Relaxed structures from a DFT study of acetic acid adsorbed on hydroxylated wurtzite ZnO(0001), with 5.6 bridging OH per nm²

They can include metastable forms and reference structures, such as a clean host or a free molecule. Learned potentials proposed many of the starting structures, and made any amorphous part.

A slab (C2H16O56Zn48), relaxed in r2SCAN+rVV10 with the first 54 atoms held:
122
Lattice="11.174 0 0 -5.587 9.677 0 0 0 33" pbc="T T F"
H 0.863 1.576 5
H 6.45 1.576 5
H 0.863 4.802 5
H 6.45 4.801 5
H 0.863 8.027 5
H 6.45 8.027 5
O 0.86 1.577 5.964
O 6.447 1.577 5.964
O 3.672 3.197 5.997
O 9.259 3.197 5.997
O 0.86 4.803 5.964
O 6.447 4.803 5.964
O -1.915 6.423 5.997
O 3.672 6.423 5.997
O 0.86 8.028 5.964
O 6.447 8.029 5.964
O -1.915 9.648 5.997
O 3.672 9.649 5.997
Zn 4.475 1.585 6.592
Zn 10.062 1.585 6.592
Zn 1.898 3.19 6.626
Zn 7.486 3.19 6.626
Zn -1.112 4.81 6.592
Zn 4.475 4.81 6.592
Zn -3.688 6.416 6.626
Zn 1.899 6.416 6.626
Zn -1.112 8.036 6.592
Zn 4.475 8.036 6.592
Zn -3.688 9.642 6.626
Zn 1.898 9.642 6.626
O 4.606 1.587 8.586
O 10.193 1.587 8.586
O 1.752 3.179 8.559
O 7.339 3.179 8.559
O -0.981 4.812 8.586
O 4.606 4.812 8.586
O 1.752 6.405 8.559
O 7.339 6.405 8.559
O -0.981 8.038 8.586
O 4.606 8.038 8.586
O -3.836 9.63 8.559
O 1.752 9.63 8.559
Zn 3.638 3.2 9.166
Zn 9.225 3.2 9.166
Zn -1.949 6.425 9.166
Zn 3.638 6.425 9.166
Zn -1.949 9.651 9.166
Zn 3.638 9.651 9.166
Zn 0.864 1.565 9.272
Zn 6.451 1.565 9.272
Zn 0.864 4.791 9.272
Zn 6.451 4.79 9.272
Zn 0.864 8.016 9.272
Zn 6.451 8.016 9.272
O 3.597 3.149 11.144
O 9.199 3.22 11.13
O -1.973 6.42 11.149
O 3.625 6.395 11.111
O -2.005 9.615 11.131
O 3.569 9.641 11.128
O 0.869 1.584 11.214
O 0.888 4.779 11.238
O 6.466 4.821 11.218
O 6.458 8.025 11.21
O 0.88 8.054 11.231
O 6.458 1.599 11.251
Zn 4.54 1.529 11.743
Zn 10.135 1.579 11.678
Zn 4.559 4.772 11.697
Zn 4.554 8.03 11.682
Zn -1.019 4.817 11.761
Zn 1.807 6.425 11.843
Zn -1.027 8.034 11.77
Zn 1.791 3.159 11.949
Zn 7.393 3.228 11.904
Zn 7.376 6.432 11.93
Zn -3.825 9.641 11.922
Zn 1.777 9.662 11.954
O 10.063 1.566 13.593
O 4.524 4.702 13.627
O 4.492 8.008 13.602
O 4.519 1.415 13.693
O -0.972 4.825 13.72
O -0.976 8.026 13.71
O 1.873 6.427 13.81
O 7.426 3.299 13.9
O 7.377 6.454 13.91
O -3.915 9.663 13.874
O 7.345 0.05 14.005
O 1.799 3.129 13.984
Zn 3.749 6.363 14.311
Zn 3.702 9.622 14.331
Zn 6.332 1.718 14.4
Zn 3.731 3.082 14.357
Zn 9.32 3.198 14.382
Zn 0.889 4.838 14.373
Zn -1.897 6.419 14.369
Zn -2.024 9.546 14.444
Zn 6.284 4.85 14.545
Zn 0.832 8.018 14.486
Zn 6.25 8.04 14.546
Zn 0.611 1.561 14.565
O 5.348 3.041 15.681
O 5.303 6.351 15.668
O 5.236 9.568 15.723
O -0.588 2.907 15.917
O 0.501 5.267 16.319
O -1.383 6.646 16.322
O 0.768 7.539 16.349
O -2.104 9.042 16.31
H -1.693 7.646 16.445
H -0.095 4.503 16.522
H -0.905 2.277 16.571
H 5.245 2.855 16.618
H 5.165 6.282 16.616
H -2.925 9.286 16.745
H 5.074 9.422 16.66
C 0.003 6.575 16.801
C -0.048 6.512 18.319
H -0.661 5.677 18.658
H 0.965 6.407 18.704
H -0.477 7.444 18.688

A slab (C2H16O56Zn48), relaxed in r2SCAN+rVV10 with the first 54 atoms held:
122
Lattice="11.174 0 0 -5.587 9.677 0 0 0 33" pbc="T T F"
H 0.863 1.576 5
H 6.45 1.576 5
H 0.863 4.802 5
H 6.45 4.801 5
H 0.863 8.027 5
H 6.45 8.027 5
O 0.86 1.577 5.964
O 6.447 1.577 5.964
O 3.672 3.197 5.997
O 9.259 3.197 5.997
O 0.86 4.803 5.964
O 6.447 4.803 5.964
O -1.915 6.423 5.997
O 3.672 6.423 5.997
O 0.86 8.028 5.964
O 6.447 8.029 5.964
O -1.915 9.648 5.997
O 3.672 9.649 5.997
Zn 4.475 1.585 6.592
Zn 10.062 1.585 6.592
Zn 1.898 3.19 6.626
Zn 7.486 3.19 6.626
Zn -1.112 4.81 6.592
Zn 4.475 4.81 6.592
Zn -3.688 6.416 6.626
Zn 1.899 6.416 6.626
Zn -1.112 8.036 6.592
Zn 4.475 8.036 6.592
Zn -3.688 9.642 6.626
Zn 1.898 9.642 6.626
O 4.606 1.587 8.586
O 10.193 1.587 8.586
O 1.752 3.179 8.559
O 7.339 3.179 8.559
O -0.981 4.812 8.586
O 4.606 4.812 8.586
O 1.752 6.405 8.559
O 7.339 6.405 8.559
O -0.981 8.038 8.586
O 4.606 8.038 8.586
O -3.836 9.63 8.559
O 1.752 9.63 8.559
Zn 3.638 3.2 9.166
Zn 9.225 3.2 9.166
Zn -1.949 6.425 9.166
Zn 3.638 6.425 9.166
Zn -1.949 9.651 9.166
Zn 3.638 9.651 9.166
Zn 0.864 1.565 9.272
Zn 6.451 1.565 9.272
Zn 0.864 4.791 9.272
Zn 6.451 4.79 9.272
Zn 0.864 8.016 9.272
Zn 6.451 8.016 9.272
O 3.594 3.151 11.147
O 9.202 3.219 11.127
O -1.976 6.42 11.146
O 3.624 6.4 11.113
O -1.998 9.619 11.129
O 3.569 9.646 11.13
O 0.873 1.579 11.216
O 0.891 4.779 11.24
O 6.462 4.82 11.217
O 6.457 8.025 11.209
O 0.883 8.053 11.23
O 6.459 1.599 11.251
Zn 4.541 1.533 11.744
Zn 10.139 1.582 11.685
Zn 4.556 4.776 11.698
Zn 4.554 8.036 11.686
Zn -1.018 4.817 11.754
Zn 1.807 6.425 11.848
Zn -1.027 8.033 11.763
Zn 7.395 3.23 11.898
Zn 7.373 6.432 11.929
Zn -3.817 9.635 11.92
Zn 1.788 3.155 11.955
Zn 1.777 9.662 11.953
O 10.075 1.579 13.6
O 4.514 4.716 13.629
O 4.489 8.026 13.607
O 4.527 1.434 13.698
O -0.971 4.828 13.71
O -0.978 8.024 13.698
O 1.869 6.431 13.819
O 7.428 3.304 13.892
O 7.37 6.45 13.906
O -3.882 9.641 13.868
O 7.342 0.051 14.009
O 1.79 3.121 13.997
Zn 3.748 6.381 14.314
Zn 3.698 9.64 14.335
Zn 6.342 1.73 14.386
Zn 3.724 3.094 14.357
Zn 9.318 3.206 14.387
Zn 0.884 4.836 14.371
Zn -1.903 6.416 14.354
Zn 6.278 4.853 14.545
Zn 0.823 8.018 14.489
Zn -2.006 9.555 14.452
Zn 0.625 1.531 14.577
Zn 6.253 8.046 14.552
O 5.356 3.063 15.679
O 5.302 6.373 15.666
O 5.256 9.611 15.696
O -0.633 2.964 15.944
O 0.463 5.301 16.307
O -1.427 6.674 16.307
O -2.087 9.098 16.333
O 0.715 7.577 16.365
H -1.705 7.698 16.406
H -0.129 4.526 16.502
H -0.945 2.348 16.613
H 5.285 2.976 16.634
H 5.176 6.343 16.618
H 5.213 9.527 16.653
C -0.048 6.594 16.796
H -1.405 9.535 16.851
C -0.111 6.509 18.314
H -0.719 5.663 18.633
H 0.9 6.406 18.706
H -0.553 7.428 18.7

A slab (C2H16O56Zn48), relaxed in r2SCAN+rVV10 with the first 54 atoms held:
122
Lattice="11.174 0 0 -5.587 9.677 0 0 0 33" pbc="T T F"
H 0.863 1.576 5
H 6.45 1.576 5
H 0.863 4.802 5
H 6.45 4.801 5
H 0.863 8.027 5
H 6.45 8.027 5
O 0.86 1.577 5.964
O 6.447 1.577 5.964
O 3.672 3.197 5.997
O 9.259 3.197 5.997
O 0.86 4.803 5.964
O 6.447 4.803 5.964
O -1.915 6.423 5.997
O 3.672 6.423 5.997
O 0.86 8.028 5.964
O 6.447 8.029 5.964
O -1.915 9.648 5.997
O 3.672 9.649 5.997
Zn 4.475 1.585 6.592
Zn 10.062 1.585 6.592
Zn 1.898 3.19 6.626
Zn 7.486 3.19 6.626
Zn -1.112 4.81 6.592
Zn 4.475 4.81 6.592
Zn -3.688 6.416 6.626
Zn 1.899 6.416 6.626
Zn -1.112 8.036 6.592
Zn 4.475 8.036 6.592
Zn -3.688 9.642 6.626
Zn 1.898 9.642 6.626
O 4.606 1.587 8.586
O 10.193 1.587 8.586
O 1.752 3.179 8.559
O 7.339 3.179 8.559
O -0.981 4.812 8.586
O 4.606 4.812 8.586
O 1.752 6.405 8.559
O 7.339 6.405 8.559
O -0.981 8.038 8.586
O 4.606 8.038 8.586
O -3.836 9.63 8.559
O 1.752 9.63 8.559
Zn 3.638 3.2 9.166
Zn 9.225 3.2 9.166
Zn -1.949 6.425 9.166
Zn 3.638 6.425 9.166
Zn -1.949 9.651 9.166
Zn 3.638 9.651 9.166
Zn 0.864 1.565 9.272
Zn 6.451 1.565 9.272
Zn 0.864 4.791 9.272
Zn 6.451 4.79 9.272
Zn 0.864 8.016 9.272
Zn 6.451 8.016 9.272
O 3.585 3.195 11.121
O 9.171 3.21 11.133
O 3.575 6.432 11.125
O -2.007 6.454 11.132
O -1.962 9.617 11.129
O 3.601 9.674 11.133
O 0.89 1.543 11.242
O 6.483 1.585 11.221
O 0.885 4.781 11.235
O 6.455 4.782 11.222
O 0.894 8.037 11.234
O 6.445 8.015 11.218
Zn 4.568 1.579 11.67
Zn 10.142 1.609 11.704
Zn -1.042 4.833 11.665
Zn 4.543 4.818 11.69
Zn 4.536 8.042 11.702
Zn -0.999 8.023 11.773
Zn 1.793 3.162 11.92
Zn 1.774 6.416 11.949
Zn 7.343 6.399 11.916
Zn -3.766 9.588 11.903
Zn 1.792 9.657 11.949
Zn 7.365 3.19 11.976
O 4.518 1.602 13.578
O 4.466 4.843 13.61
O -1.051 4.907 13.589
O 4.485 8.075 13.631
O 10.167 1.692 13.655
O -0.963 7.995 13.722
O 7.439 0.045 13.938
O 1.742 6.372 13.942
O 7.299 6.397 13.898
O -3.716 9.519 13.903
O 1.781 3.096 13.971
O 7.391 3.221 13.973
Zn 9.33 0.053 14.328
Zn 3.719 3.198 14.315
Zn -1.872 3.299 14.346
Zn -1.988 6.465 14.292
Zn 0.792 1.421 14.375
Zn 0.732 4.736 14.393
Zn 3.653 6.454 14.359
Zn -1.815 9.652 14.375
Zn 6.247 1.637 14.608
Zn 6.212 4.824 14.58
Zn 6.238 7.993 14.559
Zn 0.801 8.168 14.63
O 10.953 0.079 15.664
O 5.262 0.187 15.675
O 5.256 3.287 15.685
O 5.242 6.478 15.696
O -0.537 3.849 15.851
H -1.151 5.315 16.314
O -1.481 6.26 16.284
H -0.678 6.791 16.474
O 1.102 7.351 16.455
H 10.892 0.102 16.623
H 5.162 3.196 16.637
H -0.258 3.271 16.568
H -0.159 9.625 16.612
H 5.151 6.45 16.652
C 1.38 8.005 17.543
H 3.483 7.774 17.716
O 0.756 8.979 17.965
H 2.578 6.405 18.346
C 2.594 7.494 18.29
H 2.656 7.931 19.283

A slab (C2H16O56Zn48), relaxed in r2SCAN+rVV10 with the first 54 atoms held:
122
Lattice="11.174 0 0 -5.587 9.677 0 0 0 33" pbc="T T F"
H 0.863 1.576 5
H 6.45 1.576 5
H 0.863 4.802 5
H 6.45 4.801 5
H 0.863 8.027 5
H 6.45 8.027 5
O 0.86 1.577 5.964
O 6.447 1.577 5.964
O 3.672 3.197 5.997
O 9.259 3.197 5.997
O 0.86 4.803 5.964
O 6.447 4.803 5.964
O -1.915 6.423 5.997
O 3.672 6.423 5.997
O 0.86 8.028 5.964
O 6.447 8.029 5.964
O -1.915 9.648 5.997
O 3.672 9.649 5.997
Zn 4.475 1.585 6.592
Zn 10.062 1.585 6.592
Zn 1.898 3.19 6.626
Zn 7.486 3.19 6.626
Zn -1.112 4.81 6.592
Zn 4.475 4.81 6.592
Zn -3.688 6.416 6.626
Zn 1.899 6.416 6.626
Zn -1.112 8.036 6.592
Zn 4.475 8.036 6.592
Zn -3.688 9.642 6.626
Zn 1.898 9.642 6.626
O 4.606 1.587 8.586
O 10.193 1.587 8.586
O 1.752 3.179 8.559
O 7.339 3.179 8.559
O -0.981 4.812 8.586
O 4.606 4.812 8.586
O 1.752 6.405 8.559
O 7.339 6.405 8.559
O -0.981 8.038 8.586
O 4.606 8.038 8.586
O -3.836 9.63 8.559
O 1.752 9.63 8.559
Zn 3.638 3.2 9.166
Zn 9.225 3.2 9.166
Zn -1.949 6.425 9.166
Zn 3.638 6.425 9.166
Zn -1.949 9.651 9.166
Zn 3.638 9.651 9.166
Zn 0.864 1.565 9.272
Zn 6.451 1.565 9.272
Zn 0.864 4.791 9.272
Zn 6.451 4.79 9.272
Zn 0.864 8.016 9.272
Zn 6.451 8.016 9.272
O 3.626 3.185 11.148
O 9.19 3.22 11.116
O -1.97 6.447 11.124
O 3.644 6.365 11.137
O 3.598 9.652 11.139
O 0.825 1.585 11.216
O 6.482 1.555 11.247
O 0.874 4.798 11.199
O 6.479 4.837 11.22
O 6.456 8.061 11.2
O -1.994 9.641 11.159
O 0.861 7.984 11.252
Zn 4.565 1.567 11.73
Zn -1.03 4.827 11.728
Zn 4.558 8.02 11.68
Zn 10.104 1.616 11.768
Zn 4.605 4.771 11.799
Zn -1.051 8.028 11.806
Zn 1.774 3.184 11.87
Zn 7.392 3.226 11.892
Zn 1.828 6.361 11.893
Zn 7.393 6.468 11.899
Zn 1.795 9.585 11.897
Zn -3.839 9.668 11.913
O -1.004 4.874 13.636
O 4.498 8.002 13.601
O 4.614 1.535 13.702
O 9.966 1.666 13.703
O 1.779 3.173 13.82
O 4.695 4.667 13.768
O -3.768 6.635 13.836
O -1.066 8.079 13.779
O 1.688 0.074 13.895
O 7.348 3.224 13.857
O 1.928 6.283 13.876
O 1.774 9.49 13.953
Zn 6.493 1.549 14.217
Zn 3.651 3.131 14.297
Zn 3.824 6.331 14.335
Zn 3.716 9.627 14.324
Zn -2.011 9.671 14.305
Zn 0.786 7.814 14.393
Zn 0.609 1.657 14.519
Zn -1.927 3.369 14.527
Zn 0.743 4.758 14.542
Zn -1.899 6.376 14.536
Zn 6.248 8.106 14.539
Zn 6.547 4.988 14.577
O -0.134 3.201 15.717
O 5.35 6.413 15.714
O -0.057 6.497 15.724
O 5.237 9.591 15.718
O 8.286 4.868 15.758
O 3.675 0.506 16.342
O 6.247 1.479 16.333
O 3.416 2.737 16.316
H 5.356 1.057 16.387
H 6.097 2.386 16.625
H 5.037 9.427 16.643
H -0.15 3.205 16.677
H -2.818 4.938 16.713
H 5.232 6.398 16.667
H -0.04 6.587 16.68
C 3.152 1.592 16.766
H 1.218 1.11 17.434
C 2.149 1.472 17.882
H 1.969 2.434 18.355
H 2.473 0.727 18.608

A slab (C2H16O56Zn48), relaxed in r2SCAN+rVV10 with the first 54 atoms held:
122
Lattice="11.174 0 0 -5.587 9.677 0 0 0 33" pbc="T T F"
H 0.863 1.576 5
H 6.45 1.576 5
H 0.863 4.802 5
H 6.45 4.801 5
H 0.863 8.027 5
H 6.45 8.027 5
O 0.86 1.577 5.964
O 6.447 1.577 5.964
O 3.672 3.197 5.997
O 9.259 3.197 5.997
O 0.86 4.803 5.964
O 6.447 4.803 5.964
O -1.915 6.423 5.997
O 3.672 6.423 5.997
O 0.86 8.028 5.964
O 6.447 8.029 5.964
O -1.915 9.648 5.997
O 3.672 9.649 5.997
Zn 4.475 1.585 6.592
Zn 10.062 1.585 6.592
Zn 1.898 3.19 6.626
Zn 7.486 3.19 6.626
Zn -1.112 4.81 6.592
Zn 4.475 4.81 6.592
Zn -3.688 6.416 6.626
Zn 1.899 6.416 6.626
Zn -1.112 8.036 6.592
Zn 4.475 8.036 6.592
Zn -3.688 9.642 6.626
Zn 1.898 9.642 6.626
O 4.606 1.587 8.586
O 10.193 1.587 8.586
O 1.752 3.179 8.559
O 7.339 3.179 8.559
O -0.981 4.812 8.586
O 4.606 4.812 8.586
O 1.752 6.405 8.559
O 7.339 6.405 8.559
O -0.981 8.038 8.586
O 4.606 8.038 8.586
O -3.836 9.63 8.559
O 1.752 9.63 8.559
Zn 3.638 3.2 9.166
Zn 9.225 3.2 9.166
Zn -1.949 6.425 9.166
Zn 3.638 6.425 9.166
Zn -1.949 9.651 9.166
Zn 3.638 9.651 9.166
Zn 0.864 1.565 9.272
Zn 6.451 1.565 9.272
Zn 0.864 4.791 9.272
Zn 6.451 4.79 9.272
Zn 0.864 8.016 9.272
Zn 6.451 8.016 9.272
O 3.598 3.171 11.145
O 9.164 3.195 11.13
O 3.623 6.435 11.138
O -2.012 9.629 11.147
O 3.619 9.605 11.11
O 0.886 1.618 11.224
O 6.425 1.619 11.206
O 0.896 4.829 11.246
O 6.48 4.792 11.224
O -1.964 6.414 11.151
O 0.832 8.011 11.204
O 6.487 7.998 11.228
Zn 10.133 1.573 11.639
Zn -1.026 4.788 11.716
Zn 4.569 4.796 11.687
Zn 4.541 1.55 11.769
Zn -1.048 8.039 11.789
Zn 4.599 8.025 11.766
Zn 1.756 9.654 11.777
Zn 1.802 3.22 11.94
Zn 7.397 6.384 11.948
Zn 1.815 6.467 11.914
Zn -3.843 9.645 11.913
Zn 7.362 3.183 11.977
O 10.105 1.505 13.556
O 4.528 4.772 13.607
O 4.484 1.474 13.715
O -0.996 4.706 13.666
O 4.648 8.059 13.723
O 1.742 9.667 13.685
O -1.066 8.051 13.751
O 1.614 0.021 13.89
O 7.466 6.311 13.936
O 1.875 6.552 13.917
O 7.388 3.15 13.972
O 1.792 3.287 14.005
Zn 3.594 9.599 14.177
Zn 9.297 3.101 14.345
Zn 0.679 1.677 14.4
Zn 3.741 3.159 14.361
Zn 0.801 4.975 14.404
Zn -1.815 6.353 14.381
Zn 3.778 6.416 14.354
Zn -2.074 9.603 14.372
Zn 6.294 1.512 14.6
Zn 6.269 4.737 14.604
Zn 6.429 7.895 14.604
Zn 0.751 8.153 14.575
O 5.281 3.135 15.71
O -0.224 6.255 15.707
O 5.289 6.266 15.686
O -0.626 2.455 15.878
O 0.727 9.648 16.006
O 9.019 0.191 16.222
H 8.043 0.235 16.389
H 9.448 1.064 16.373
O -2.218 9.596 16.375
O -4.062 8.307 16.488
H -0.318 3.064 16.556
H 5.314 6.478 16.622
H -0.038 9.652 16.594
H 5.155 3.14 16.662
H -0.275 6.25 16.666
C -3.163 9.023 16.997
C -3.224 9.225 18.492
H 1.48 0.149 18.721
H 3.251 0.052 18.865
H -3.356 8.264 18.989

A slab (C2H16O56Zn48), relaxed in r2SCAN+rVV10 with the first 54 atoms held:
122
Lattice="11.174 0 0 -5.587 9.677 0 0 0 33" pbc="T T F"
H 0.863 1.576 5
H 6.45 1.576 5
H 0.863 4.802 5
H 6.45 4.801 5
H 0.863 8.027 5
H 6.45 8.027 5
O 0.86 1.577 5.964
O 6.447 1.577 5.964
O 3.672 3.197 5.997
O 9.259 3.197 5.997
O 0.86 4.803 5.964
O 6.447 4.803 5.964
O -1.915 6.423 5.997
O 3.672 6.423 5.997
O 0.86 8.028 5.964
O 6.447 8.029 5.964
O -1.915 9.648 5.997
O 3.672 9.649 5.997
Zn 4.475 1.585 6.592
Zn 10.062 1.585 6.592
Zn 1.898 3.19 6.626
Zn 7.486 3.19 6.626
Zn -1.112 4.81 6.592
Zn 4.475 4.81 6.592
Zn -3.688 6.416 6.626
Zn 1.899 6.416 6.626
Zn -1.112 8.036 6.592
Zn 4.475 8.036 6.592
Zn -3.688 9.642 6.626
Zn 1.898 9.642 6.626
O 4.606 1.587 8.586
O 10.193 1.587 8.586
O 1.752 3.179 8.559
O 7.339 3.179 8.559
O -0.981 4.812 8.586
O 4.606 4.812 8.586
O 1.752 6.405 8.559
O 7.339 6.405 8.559
O -0.981 8.038 8.586
O 4.606 8.038 8.586
O -3.836 9.63 8.559
O 1.752 9.63 8.559
Zn 3.638 3.2 9.166
Zn 9.225 3.2 9.166
Zn -1.949 6.425 9.166
Zn 3.638 6.425 9.166
Zn -1.949 9.651 9.166
Zn 3.638 9.651 9.166
Zn 0.864 1.565 9.272
Zn 6.451 1.565 9.272
Zn 0.864 4.791 9.272
Zn 6.451 4.79 9.272
Zn 0.864 8.016 9.272
Zn 6.451 8.016 9.272
O 3.594 0.007 11.139
O 9.194 3.215 11.117
O 3.621 6.379 11.135
O -1.986 6.461 11.136
O 3.578 9.632 11.126
O 0.852 1.564 11.207
O 6.475 1.566 11.246
O 3.611 3.174 11.152
O 0.877 4.787 11.211
O 6.467 4.836 11.224
O 0.877 7.996 11.245
O 6.465 8.023 11.216
Zn 10.124 1.579 11.688
Zn -1.03 4.836 11.687
Zn 4.559 8.021 11.684
Zn -1.043 8.078 11.729
Zn 4.571 1.579 11.798
Zn 4.576 4.774 11.768
Zn 1.771 3.163 11.896
Zn 7.379 3.22 11.881
Zn 1.813 6.369 11.903
Zn -3.818 9.641 11.922
Zn 1.784 9.613 11.931
Zn 7.382 6.437 11.955
O 10.029 1.591 13.61
O -1.048 4.896 13.615
O 4.493 8.013 13.604
O 4.597 4.705 13.722
O -1.04 8.187 13.675
O 4.642 1.588 13.763
O 7.41 3.288 13.848
O 1.724 3.137 13.863
O 1.856 6.295 13.905
O -3.881 9.655 13.878
O -3.741 6.495 13.953
O 1.765 9.546 13.971
Zn 3.601 3.159 14.34
Zn -1.869 3.259 14.29
Zn 3.759 6.368 14.34
Zn -1.837 6.521 14.337
Zn 3.698 9.629 14.343
Zn 6.473 1.62 14.403
Zn 0.764 7.881 14.385
Zn 3.592 0.037 14.45
Zn 0.624 1.569 14.541
Zn 0.694 4.749 14.541
Zn 6.381 4.899 14.589
Zn 6.242 8.07 14.563
O 10.846 0.006 15.693
O -0.311 3.25 15.665
O 5.292 6.505 15.678
O -0.228 6.558 15.67
O 3.678 0.464 16.339
O 7.093 1.825 16.304
O 3.738 2.965 16.347
H 3.73 1.915 16.454
O 6.463 3.975 16.491
H 10.694 0.011 16.642
H -0.404 3.276 16.621
H 4.621 3.284 16.592
H 5.267 6.343 16.624
H -0.326 6.755 16.606
H 2.96 0.096 16.859
C 7.102 2.949 16.875
C 7.923 3.086 18.134
H 8.567 3.963 18.051
H 8.513 2.192 18.32
H 7.253 3.263 18.978

A slab (H12O54Zn48), relaxed in r2SCAN+rVV10 with the first 54 atoms held:
114
Lattice="11.174 0 0 -5.587 9.677 0 0 0 29" pbc="T T F"
H 0.863 1.576 5
H 6.45 1.576 5
H 0.863 4.802 5
H 6.45 4.801 5
H 0.863 8.027 5
H 6.45 8.027 5
O 0.86 1.577 5.964
O 6.447 1.577 5.964
O 3.672 3.197 5.997
O 9.259 3.197 5.997
O 0.86 4.803 5.964
O 6.447 4.803 5.964
O -1.915 6.423 5.997
O 3.672 6.423 5.997
O 0.86 8.028 5.964
O 6.447 8.029 5.964
O -1.915 9.648 5.997
O 3.672 9.649 5.997
Zn 4.475 1.585 6.592
Zn 10.062 1.585 6.592
Zn 1.898 3.19 6.626
Zn 7.486 3.19 6.626
Zn -1.112 4.81 6.592
Zn 4.475 4.81 6.592
Zn -3.688 6.416 6.626
Zn 1.899 6.416 6.626
Zn -1.112 8.036 6.592
Zn 4.475 8.036 6.592
Zn -3.688 9.642 6.626
Zn 1.898 9.642 6.626
O 4.606 1.587 8.586
O 10.193 1.587 8.586
O 1.752 3.179 8.559
O 7.339 3.179 8.559
O -0.981 4.812 8.586
O 4.606 4.812 8.586
O 1.752 6.405 8.559
O 7.339 6.405 8.559
O -0.981 8.038 8.586
O 4.606 8.038 8.586
O -3.836 9.63 8.559
O 1.752 9.63 8.559
Zn 3.638 3.2 9.166
Zn 9.225 3.2 9.166
Zn -1.949 6.425 9.166
Zn 3.638 6.425 9.166
Zn -1.949 9.651 9.166
Zn 3.638 9.651 9.166
Zn 0.864 1.565 9.272
Zn 6.451 1.565 9.272
Zn 0.864 4.791 9.272
Zn 6.451 4.79 9.272
Zn 0.864 8.016 9.272
Zn 6.451 8.016 9.272
O 3.581 3.193 11.127
O 9.168 3.192 11.127
O -2.006 6.418 11.127
O 3.581 6.418 11.126
O -2.006 9.644 11.127
O 3.581 9.644 11.127
O 0.887 1.574 11.23
O 6.474 1.573 11.23
O 0.887 4.799 11.23
O 6.474 4.799 11.23
O 0.887 8.024 11.23
O 6.474 8.025 11.23
Zn 4.556 1.58 11.676
Zn 10.143 1.58 11.676
Zn -1.031 4.806 11.676
Zn 4.556 4.805 11.677
Zn -1.031 8.031 11.676
Zn 4.556 8.031 11.676
Zn 1.78 3.187 11.959
Zn 7.367 3.186 11.958
Zn 1.78 6.412 11.959
Zn 7.367 6.412 11.957
Zn -3.807 9.637 11.958
Zn 1.78 9.637 11.958
O 4.533 1.582 13.601
O 10.12 1.582 13.601
O -1.053 4.808 13.601
O 4.534 4.808 13.602
O -1.053 8.034 13.601
O 4.533 8.033 13.601
O 1.797 3.189 13.967
O 7.385 3.188 13.965
O 1.798 6.414 13.967
O 7.384 6.414 13.965
O -3.79 9.64 13.967
O 1.797 9.639 13.965
Zn 3.715 3.195 14.308
Zn 9.301 3.195 14.306
Zn -1.873 6.421 14.306
Zn 3.715 6.42 14.309
Zn -1.873 9.646 14.306
Zn 3.714 9.646 14.307
Zn 0.674 1.577 14.567
Zn 6.262 1.577 14.567
Zn 0.675 4.803 14.567
Zn 6.263 4.803 14.566
Zn 0.675 8.03 14.567
Zn 6.262 8.028 14.565
O -0.312 3.197 15.697
O 5.277 3.197 15.697
O -0.311 6.423 15.697
O 5.276 6.424 15.698
O -0.31 9.65 15.697
O 5.275 9.649 15.697
H -0.446 3.205 16.648
H 5.147 3.207 16.649
H -0.444 6.43 16.648
H -0.44 9.659 16.648
H 5.142 9.659 16.648
H 5.146 6.435 16.65
